Relaxed point defects in Cd4SSeTe2 (Pm)

Each is one defect in a periodic cell, named by the atoms that it adds and removes. Nearby atoms may have rearranged, and its site needn't be the most stable one. Unless it was free, the lattice is the bulk crystal's, which may come from another functional.

Cd in place of one Se atom (Cd25S6Se5Te12, charge +2), relaxed in r2SCAN+rVV10:
48
Lattice="-7.6494 0 7.2285 7.6436 0 7.2358 0 13.234 0" pbc="T T T"
Cd 0.013 8.833 0.087
S -0.1 4.411 2.599
S 0.005 8.818 2.608
S -0.113 13.221 2.599
Cd 2.281 4.705 3.345
Cd -1.257 6.667 3.306
Cd 2.485 8.817 3.301
Cd -1.268 10.961 3.305
Cd -1.198 2.202 3.4
Cd 2.258 12.895 3.352
Cd 3.858 2.194 3.665
Te 2.563 0.022 6.128
Te 6.329 2.21 6.121
Te 2.567 4.398 6.129
Te -1.234 6.63 6.113
Te -5.139 8.831 6.129
Te 2.47 8.826 6.1
Te -1.23 11.018 6.115
Te -1.146 2.208 6.233
Te -5.197 4.489 6.184
Te 6.397 6.653 6.151
Te 6.389 11.009 6.155
Te -5.188 13.173 6.19
Cd -3.815 2.22 6.705
Cd -3.78 6.668 7.159
Cd 3.834 6.682 7.154
Cd -3.773 10.991 7.158
Cd 3.827 10.972 7.159
Cd 3.796 2.211 7.345
Cd 7.548 4.435 7.304
Cd 0.016 4.493 7.292
Cd -0.024 8.822 7.31
Cd 0.013 13.157 7.297
Cd 7.557 13.225 7.303
S 0.052 4.472 9.823
Se -3.777 6.627 9.796
Se 3.825 6.661 9.785
S -0.033 8.819 9.829
Se -3.773 11.007 9.796
Se 3.813 10.987 9.789
S 0.045 13.173 9.828
Se 3.826 2.205 9.951
Cd -0.725 2.208 10.593
Cd 2.536 4.492 10.579
Cd -1.196 6.641 10.591
Cd 2.437 8.819 10.565
Cd -1.189 10.994 10.596
Cd 2.528 13.155 10.585

Cd in place of one Se atom (Cd25S6Se5Te12, charge -2), relaxed in r2SCAN+rVV10:
48
Lattice="-7.6494 0 7.2285 7.6436 0 7.2358 0 13.234 0" pbc="T T T"
Cd -0.026 8.812 0.038
Cd 0.047 0.024 0.165
Cd 2.507 4.13 2.602
S -0.121 4.396 2.604
S 0.017 8.79 2.581
S -0.165 13.156 2.695
Cd -1.224 6.623 3.27
Cd 2.512 8.7 3.29
Cd -1.239 2.187 3.448
Cd -1.242 10.927 3.373
Cd 2.331 13.121 3.372
Te 2.555 4.268 5.725
Te -5.313 4.77 5.899
Te 6.463 2.177 6.135
Te -1.227 6.613 6.105
Te 6.331 6.651 6.072
Te 2.491 8.825 6.13
Te -5.125 9.003 6.135
Te -1.272 11.078 6.214
Te 6.384 11.078 6.214
Te -1.503 2.23 6.294
Te 2.409 13.178 6.255
Te -5.02 0.325 6.361
Cd 3.706 6.474 6.973
Cd 3.844 2.185 7.09
Cd 0.124 4.343 7.104
Cd -3.798 6.767 7.159
Cd 7.522 4.431 7.302
Cd -0.037 8.84 7.302
Cd 3.799 11.022 7.265
Cd -3.846 11.212 7.282
Cd -0.088 0.087 7.452
Cd -4.078 2.862 7.499
Se 3.871 6.662 9.641
S 0.16 4.45 9.653
Se 3.859 2.18 9.763
Se -3.779 6.549 9.779
S -0.022 8.783 9.84
Se -3.817 10.905 9.896
Se 3.826 10.967 9.906
Cd -3.559 1.775 10.026
S 0.213 13.064 9.957
Cd -0.971 2.166 10.407
Cd 2.599 4.441 10.371
Cd -1.159 6.52 10.452
Cd 2.454 8.759 10.54
Cd -1.207 10.997 10.596
Cd 2.627 13.219 10.763

Cd in place of one Se atom (Cd25S6Se5Te12, charge -1, atomic moments summing to 0.5 μB), relaxed in r2SCAN+rVV10:
48
Lattice="-7.6494 0 7.2285 7.6436 0 7.2358 0 13.234 0" pbc="T T T"
Cd -0.018 8.813 0.028
Cd 0.055 0.009 0.164
Cd 2.503 4.168 2.627
S -0.126 4.406 2.606
S 0.009 8.796 2.571
S -0.096 13.194 2.705
Cd -1.244 6.628 3.273
Cd 2.495 8.708 3.299
Cd -1.212 10.95 3.363
Cd 2.366 12.98 3.441
Cd -1.249 2.208 3.469
Te 2.541 4.275 5.718
Te -5.312 4.768 5.911
Te -1.226 6.607 6.102
Te 6.325 6.661 6.066
Te 2.487 8.835 6.126
Te -5.128 8.996 6.115
Te 6.467 2.187 6.176
Te -1.259 11.068 6.195
Te 6.389 11.081 6.207
Te -5.036 0.314 6.33
Te -1.55 2.238 6.321
Te 2.438 13.216 6.258
Cd 3.703 6.484 6.964
Cd 3.846 2.238 7.107
Cd 0.106 4.331 7.096
Cd -3.794 6.774 7.146
Cd -3.842 11.207 7.224
Cd 7.525 4.464 7.308
Cd -0.041 8.83 7.299
Cd 3.807 11.017 7.251
Cd -0.098 0.09 7.394
Cd -4.168 2.822 7.513
Se 3.847 6.64 9.632
S 0.106 4.4 9.664
Se 3.856 2.185 9.77
Se -3.781 6.571 9.769
S -0.015 8.787 9.835
Se -3.788 10.893 9.848
Se 3.853 10.974 9.891
S 0.208 13.081 9.909
Cd -3.539 1.775 10.065
Cd 2.559 4.432 10.386
Cd -0.907 2.124 10.527
Cd -1.161 6.525 10.461
Cd 2.468 8.756 10.528
Cd -1.184 10.999 10.606
Cd 2.629 13.213 10.731

Cd in place of one Te atom (Cd25S6Se6Te11, charge +4), relaxed in r2SCAN+rVV10:
48
Lattice="-7.6494 0 7.2285 7.6436 0 7.2358 0 13.234 0" pbc="T T T"
Cd -0.02 4.499 0.055
Cd 0.047 8.986 0.088
Cd 0.082 0.076 0.219
Cd 2.661 0.133 2.525
S -0.045 4.431 2.587
S 0.009 8.944 2.658
S 0.097 13.109 2.804
Cd 2.589 8.503 3.014
Cd -1.577 11.044 3.217
Cd -1.16 2.235 3.339
Cd 2.392 4.383 3.295
Cd -1.228 6.628 3.307
Cd 1.238 10.915 4.295
Te 2.442 8.906 5.984
Te -1.041 2.308 6.137
Te -5.157 4.439 6.12
Te 2.443 4.443 6.112
Te -1.217 6.638 6.108
Te -1.121 11.055 6.12
Te -5.036 0.099 6.249
Te 6.421 2.195 6.241
Te 6.434 6.771 6.215
Te -5.07 8.811 6.197
Te 6.41 11.204 6.209
Cd -3.641 2.387 7.116
Cd 3.869 6.569 7.135
Cd -3.819 11.032 7.148
Cd -3.76 6.558 7.157
Cd 4.021 10.674 7.336
Cd 4.008 2.639 7.387
Cd -0.04 8.755 7.4
Cd -0.429 0.086 7.528
Cd -0.002 4.545 7.456
Se -3.703 2.329 9.794
Se -3.683 6.413 9.79
Se 3.84 6.683 9.759
Se 3.564 11.063 9.841
Se 3.868 2.209 9.923
S 0.037 4.429 9.94
S -0.047 8.834 9.89
Se -3.857 10.971 9.874
S -0.07 0.002 9.959
Cd 2.393 0.125 10.646
Cd 2.535 4.483 10.57
Cd 2.405 8.738 10.64
Cd -1.194 10.993 10.639
Cd -1.153 2.268 10.666
Cd -1.135 6.606 10.658

Cd in place of one Te atom (Cd25S6Se6Te11, charge -2), relaxed in r2SCAN+rVV10:
48
Lattice="-7.6494 0 7.2285 7.6436 0 7.2358 0 13.234 0" pbc="T T T"
Cd -0.036 4.158 0.329
S -0.013 8.862 2.528
S -0.031 0.002 2.77
S 0.051 4.446 2.834
Cd 2.5 0.024 3.254
Cd -1.209 6.681 3.288
Cd 2.467 8.833 3.281
Cd -1.259 11.02 3.299
Cd 2.584 4.349 3.43
Cd -1.219 2.218 3.483
Te 2.606 0.038 6.067
Te -5.223 4.514 6.104
Te -1.178 6.585 6.11
Te 2.465 8.741 6.122
Te -5.081 8.791 6.128
Te -1.419 10.999 6.124
Te 6.417 11.138 6.141
Te -5.632 0.088 6.208
Te 2.938 4.043 6.232
Te 6.513 6.521 6.185
Te -1.264 2.213 6.286
Cd -3.98 2.192 6.96
Cd 0.303 4.417 7.101
Cd 3.877 6.529 7.076
Cd 3.806 10.978 7.083
Cd -4.049 11.193 7.119
Cd 0.069 13.128 7.134
Cd -3.743 6.558 7.22
Cd -0.078 8.845 7.317
Cd 4.459 1.73 7.473
Cd 6.935 0.398 7.569
Se -3.904 2.197 9.601
S 0.069 4.537 9.607
Se 3.859 6.665 9.748
S 0.004 13.131 9.65
Se -3.831 11.024 9.762
Se 3.793 11.071 9.762
Se -3.793 6.609 9.861
S -0.022 8.832 9.851
Se 3.794 2.208 10.018
Cd -1.224 2.196 10.325
Cd 2.453 4.488 10.507
Cd 2.485 8.851 10.521
Cd -1.223 11.054 10.535
Cd -1.154 6.588 10.567
Cd 2.382 13.223 10.63
Cd -1.048 2.519 12.919
Cd -0.033 8.864 14.432

Cd in place of one Te atom (Cd25S6Se6Te11, charge +3, atomic moments summing to 0.5 μB), relaxed in r2SCAN+rVV10:
48
Lattice="-7.6494 0 7.2285 7.6436 0 7.2358 0 13.234 0" pbc="T T T"
Cd -0.016 4.46 0.025
Cd 0.03 8.923 0.037
Cd 0.093 0.075 0.123
S -0.039 4.428 2.559
S -0.021 8.859 2.578
S -0.008 0.008 2.656
Cd 2.522 0.029 3.071
Cd 2.482 8.735 3.122
Cd 2.436 4.41 3.221
Cd -1.263 11.028 3.213
Cd -1.211 2.25 3.273
Cd -1.212 6.632 3.258
Cd 1.69 11.574 5.367
Te 2.468 8.811 6.043
Te -5.066 0.065 6.109
Te -1.152 2.289 6.105
Te -5.126 4.421 6.15
Te 2.419 4.431 6.059
Te -1.257 6.605 6.082
Te -5.073 8.833 6.143
Te -1.151 10.994 6.111
Te 6.433 11.166 6.13
Te 6.402 2.186 6.153
Te 6.419 6.71 6.156
Cd -3.741 2.269 7.171
Cd 3.881 6.507 7.183
Cd -3.797 6.603 7.18
Cd -3.86 11.072 7.162
Cd 3.994 2.616 7.318
Cd 4.081 10.654 7.338
Cd -0.028 4.496 7.403
Cd -0.046 8.697 7.376
Cd -0.438 0.08 7.457
Se -3.797 2.214 9.832
Se -3.789 6.57 9.808
Se 3.824 6.627 9.794
Se -3.792 11.003 9.819
Se 3.816 2.223 9.855
S -0.014 4.422 9.894
S -0.011 8.804 9.867
Se 3.775 11.032 9.854
S -0.033 13.231 9.881
Cd 2.455 0.035 10.529
Cd -1.179 10.984 10.549
Cd -1.207 2.242 10.575
Cd 2.471 4.452 10.592
Cd -1.219 6.606 10.585
Cd 2.46 8.78 10.579

Cd in place of one Te atom (Cd25S6Se6Te11, charge -1, atomic moments summing to 0.5 μB), relaxed in r2SCAN+rVV10:
48
Lattice="-7.6494 0 7.2285 7.6436 0 7.2358 0 13.234 0" pbc="T T T"
Cd -0.019 4.348 0.294
S -0.016 8.841 2.534
S 0.037 4.422 2.8
S -0.021 13.218 2.756
Cd 2.507 0.025 3.293
Cd -1.214 6.67 3.309
Cd 2.467 8.832 3.279
Cd -1.253 11.002 3.311
Cd 2.584 4.342 3.409
Cd -1.215 2.187 3.481
Te 2.643 0.058 6.109
Te -5.219 4.476 6.106
Te -1.193 6.578 6.125
Te 2.437 8.737 6.115
Te -5.076 8.797 6.129
Te -1.41 11.017 6.132
Te 6.398 11.116 6.147
Te -5.637 0.073 6.198
Te 2.934 4.044 6.21
Te 6.449 6.567 6.155
Te -1.262 2.211 6.275
Cd -3.967 2.149 6.975
Cd 0.303 4.41 7.089
Cd 3.82 6.529 7.099
Cd 3.786 10.955 7.094
Cd -4.038 11.198 7.129
Cd 0.083 13.144 7.138
Cd -3.765 6.561 7.211
Cd -0.097 8.852 7.318
Cd 6.959 0.356 7.548
Cd 4.484 1.797 7.482
Se -3.871 2.185 9.62
S 0.071 4.535 9.602
S -0.003 13.148 9.663
Se 3.852 6.65 9.764
Se -3.836 11.027 9.771
Se 3.797 11.057 9.771
Se -3.801 6.605 9.852
S -0.025 8.841 9.852
Se 3.801 2.197 10.026
Cd -1.193 2.224 10.304
Cd 2.451 4.472 10.505
Cd -1.161 6.589 10.529
Cd 2.483 8.842 10.529
Cd -1.23 11.062 10.537
Cd 2.384 13.21 10.624
Cd -1.016 2.507 12.917
Cd -0.013 8.861 14.44

One interstitial Cd atom (Cd49S12Se12Te24, charge +2), relaxed in r2SCAN+rVV10:
97
Lattice="-7.6465 -13.234 -0.0036 7.6465 -13.234 0.0036 -7.6523 0 14.4607" pbc="T T T"
Cd -0.016 -17.678 0.008
Cd 7.572 -13.233 0.007
Cd -0.015 -8.787 0.007
Cd -0.051 -22.067 0.055
Cd -0.108 -13.231 0.073
Cd -0.05 -4.398 0.054
S -7.765 -13.234 2.549
S 0.003 -22.087 2.592
Se -3.793 -19.817 2.571
S 0.035 -17.729 2.555
Se -3.778 -15.377 2.63
Se 3.809 -15.447 2.569
S -0.061 -13.234 2.635
Se -3.775 -11.095 2.633
Se 3.809 -11.022 2.57
S 0.036 -8.739 2.554
Se -3.794 -6.653 2.569
S 0.001 -4.382 2.591
Cd -1.103 -15.583 3.203
Cd -5.355 -13.238 3.195
Cd -1.098 -10.886 3.202
Cd -1.255 -24.242 3.302
Cd -1.205 -19.9 3.296
Cd 2.519 -17.68 3.282
Cd -5.164 -17.634 3.3
Cd 2.478 -13.235 3.283
Cd -5.162 -8.837 3.3
Cd 2.519 -8.789 3.284
Cd -1.206 -6.569 3.295
Cd -1.255 -2.226 3.301
Cd -2.623 -13.225 4.862
Te -5.145 -22.084 6.104
Te -1.302 -19.858 6.124
Te -5.172 -17.677 6.116
Te -8.907 -15.458 6.128
Te -1.263 -15.448 6.115
Te -5.21 -13.231 6.117
Te 2.543 -13.233 6.103
Te -8.909 -11.001 6.129
Te -1.258 -11.008 6.117
Te -5.171 -8.787 6.116
Te -1.305 -6.599 6.123
Te -5.144 -4.377 6.102
Cd -3.827 -24.263 7.204
Cd -3.858 -19.871 7.193
Cd -3.895 -15.514 7.235
Cd -3.891 -10.948 7.236
Cd -3.862 -6.591 7.193
Cd -3.824 -2.201 7.205
Cd 0.05 -17.79 7.346
Cd -7.681 -17.652 7.315
Cd 0.081 -13.23 7.326
Cd -7.682 -8.808 7.314
Cd 0.049 -8.664 7.346
Cd -7.862 -13.229 7.361
S -7.667 -22.061 9.834
Se -3.827 -19.857 9.814
S -7.672 -17.64 9.834
Se -11.468 -15.433 9.823
Se -3.824 -15.425 9.83
S -0.017 -13.231 9.829
Se -11.469 -11.03 9.823
Se -3.824 -11.037 9.83
S -7.672 -8.822 9.833
Se -3.827 -6.606 9.813
S -7.668 -4.401 9.833
S -7.68 -13.231 9.855
Cd -8.873 -19.843 10.548
Cd -5.181 -17.652 10.538
Cd -5.181 -8.81 10.538
Cd -8.872 -6.619 10.547
Cd -5.17 -22.06 10.565
Cd -8.875 -15.446 10.568
Cd -1.217 -15.429 10.552
Cd -12.82 -13.231 10.553
Cd -5.191 -13.231 10.581
Cd -8.876 -11.017 10.567
Cd -1.217 -11.033 10.552
Cd -5.17 -4.402 10.565
Te -5.147 -17.653 13.346
Te -5.146 -8.814 13.346
Te -5.171 -22.066 13.387
Te -8.935 -19.868 13.36
Te -8.943 -15.459 13.396
Te -1.308 -15.45 13.36
Te -12.821 -13.234 13.377
Te -5.225 -13.233 13.389
Te -8.945 -11.006 13.396
Te -1.308 -11.016 13.36
Te -8.934 -6.598 13.359
Te -5.171 -4.402 13.386
Cd -3.849 -19.856 14.392
Cd -11.511 -15.432 14.409
Cd -3.878 -15.43 14.388
Cd -11.511 -11.036 14.411
Cd -3.877 -11.036 14.389
Cd -3.849 -6.611 14.393

Te in place of one Cd atom (Cd47S12Se12Te25, charge +2), relaxed in r2SCAN+rVV10:
96
Lattice="-7.6465 -13.234 -0.0036 7.6465 -13.234 0.0036 -7.6523 0 14.4607" pbc="T T T"
Cd -0.007 -22.041 0.012
Cd 0.002 -17.645 0.021
Cd -0.018 -13.25 0.028
Cd -0.017 -8.808 0.029
Cd 0.002 -4.417 0.021
Cd -0.004 -0.021 0.015
Se -3.783 -15.46 2.529
Se -3.782 -11.031 2.497
Se -3.781 -6.598 2.522
S -0.004 -22.052 2.555
Se -3.788 -19.848 2.558
S 0.009 -17.643 2.558
Se 3.859 -15.445 2.561
S -7.65 -13.242 2.555
S 0.009 -13.239 2.569
Se 3.859 -11.031 2.56
S 0.011 -8.821 2.569
S 0.008 -4.417 2.558
Cd -5.145 -8.811 3.043
Cd -5.146 -13.248 3.053
Cd -1.18 -11.03 3.131
Cd -1.19 -24.263 3.253
Cd -1.19 -19.837 3.269
Cd -5.157 -17.656 3.257
Cd 2.491 -17.639 3.259
Cd -1.185 -15.448 3.254
Cd 2.508 -13.239 3.26
Cd 2.51 -8.822 3.262
Cd -1.184 -6.613 3.254
Cd -1.191 -2.224 3.269
Te -5.165 -13.31 5.988
Te -5.167 -8.739 5.978
Te -5.143 -22.077 6.089
Te -1.236 -19.849 6.103
Te -5.131 -17.62 6.085
Te -8.88 -15.44 6.1
Te -1.244 -15.441 6.089
Te 2.504 -13.213 6.09
Te -8.879 -11.028 6.089
Te -1.168 -11.028 6.056
Te -1.244 -6.618 6.089
Te -5.13 -4.432 6.083
Cd -3.827 -19.851 7.126
Te -3.851 -11.021 7.118
Cd -3.825 -2.203 7.124
Cd -3.8 -24.263 7.155
Cd -3.767 -15.494 7.2
Cd -3.768 -6.56 7.196
Cd -7.65 -17.652 7.267
Cd -0.001 -17.641 7.27
Cd 0.023 -13.313 7.318
Cd -7.721 -13.23 7.3
Cd -7.718 -8.824 7.297
Cd 0.024 -8.745 7.319
S -7.635 -22.055 9.819
Se -3.793 -19.85 9.756
S -7.644 -17.652 9.787
Se -11.439 -15.444 9.751
Se -3.796 -15.437 9.804
S -7.641 -13.238 9.806
S 0.012 -13.24 9.821
Se -11.433 -11.031 9.779
S -7.64 -8.821 9.803
Se -3.796 -6.622 9.8
S -7.643 -4.407 9.786
Se -3.789 -11.031 10.011
Cd -5.129 -22.051 10.506
Cd -8.834 -19.842 10.532
Cd -5.159 -17.662 10.503
Cd -8.849 -15.456 10.51
Cd -1.186 -15.452 10.537
Cd -12.776 -13.243 10.502
Cd -8.84 -11.029 10.522
Cd -8.846 -6.604 10.508
Cd -5.158 -4.398 10.504
Cd -5.191 -13.295 10.591
Cd -1.108 -11.03 10.583
Cd -5.19 -8.765 10.589
Te -5.133 -22.047 13.323
Te -8.901 -19.843 13.343
Te -5.136 -17.64 13.315
Te -1.253 -15.451 13.348
Te -8.891 -15.446 13.327
Te -12.779 -13.25 13.32
Te -8.871 -11.029 13.341
Te -8.889 -6.613 13.325
Te -5.135 -4.416 13.317
Te -5.129 -13.245 13.381
Te -1.244 -11.032 13.378
Te -5.128 -8.815 13.38
Cd -3.813 -19.835 14.336
Cd -11.458 -15.458 14.34
Cd -11.459 -11.032 14.29
Cd -3.814 -15.464 14.384
Cd -3.819 -11.03 14.382
Cd -3.815 -6.595 14.384
